Relaxed point defects in Pb3SnO5 (P21)

Each is one defect in a periodic cell, named by the atoms that it adds and removes. Nearby atoms may have rearranged, and its site needn't be the most stable one. Unless it was free, the lattice is the bulk crystal's, which may come from another functional.

One O vacancy (O39Pb24Sn8), relaxed in r2SCAN+rVV10:
71
Lattice="-0.5843 0 11.3754 1.4608 10.4522 -28.4385 -10.0774 0 -17.0773" pbc="T T T"
Sn -6.46 10.259 -36.777
O -8.381 7.163 -34.688
Pb -9.29 7.74 -31.178
O -7.045 8.62 -31.186
O -8.645 7.158 -29.062
Pb -6.61 7.874 -28.707
O -5.868 6.142 -27.305
O -8.686 5.683 -26.116
Sn -6.791 5.307 -25.775
Pb -4.069 7.734 -25.495
O -1.831 8.644 -25.421
O -5.987 6.368 -24.325
O -3.485 7.213 -23.344
Pb -1.44 7.915 -22.999
Pb -4.388 5.282 -22.786
Pb -6.954 7.865 -22.837
O -6.148 6.136 -21.63
O -8.981 5.746 -20.456
O -3.478 5.738 -20.495
Sn -7.095 5.358 -20.085
Pb -9.869 2.41 -19.975
O -6.785 3.447 -20.029
Pb 0.918 7.585 -19.761
Pb -4.312 7.741 -19.787
O -2.075 8.62 -19.697
O -6.204 6.274 -18.608
O -0.721 6.27 -18.623
O -3.742 7.158 -17.647
Pb -1.727 7.877 -17.211
Pb -4.676 5.25 -17.026
Pb -7.471 2.605 -16.937
O -0.981 6.079 -15.926
O -8.423 1.022 -15.528
O -3.808 5.718 -14.725
Sn -1.919 5.285 -14.383
Pb -4.816 2.46 -14.328
O -7.033 3.402 -14.317
O -1.096 6.219 -12.868
O -8.485 0.843 -12.463
Pb 0.51 5.254 -11.361
Pb -10.249 0.036 -11.3
Pb -2.282 2.638 -11.153
Pb -7.772 2.622 -11.113
O -5.692 2.001 -10.796
O -1.148 6.235 -10.143
O -8.73 1.051 -9.76
O -1.832 3.413 -8.714
Sn -2.192 5.319 -8.734
Pb -5.16 2.486 -8.601
O -6.069 0.57 -7.947
O -8.852 0.898 -6.868
O -3.332 0.884 -6.791
Pb -5.167 0.045 -5.774
Pb -10.571 0.03 -5.714
Pb 0.234 5.22 -5.615
Pb -2.556 2.629 -5.398
O -6.008 1.969 -5.108
O -0.501 1.958 -5.072
O -3.553 0.993 -4.138
O -2.188 3.371 -2.979
Sn -8.156 0.095 -2.657
Sn -2.68 0.108 -2.637
O -6.259 0.445 -2.318
O -0.78 0.444 -2.314
O -3.63 0.867 -1.094
Pb -5.415 0.055 0.036
O -0.814 1.957 0.585
O -3.829 1.023 1.553
Pb -0.182 2.465 2.739
Sn -2.958 0.123 3.053
O -1.058 0.466 3.38
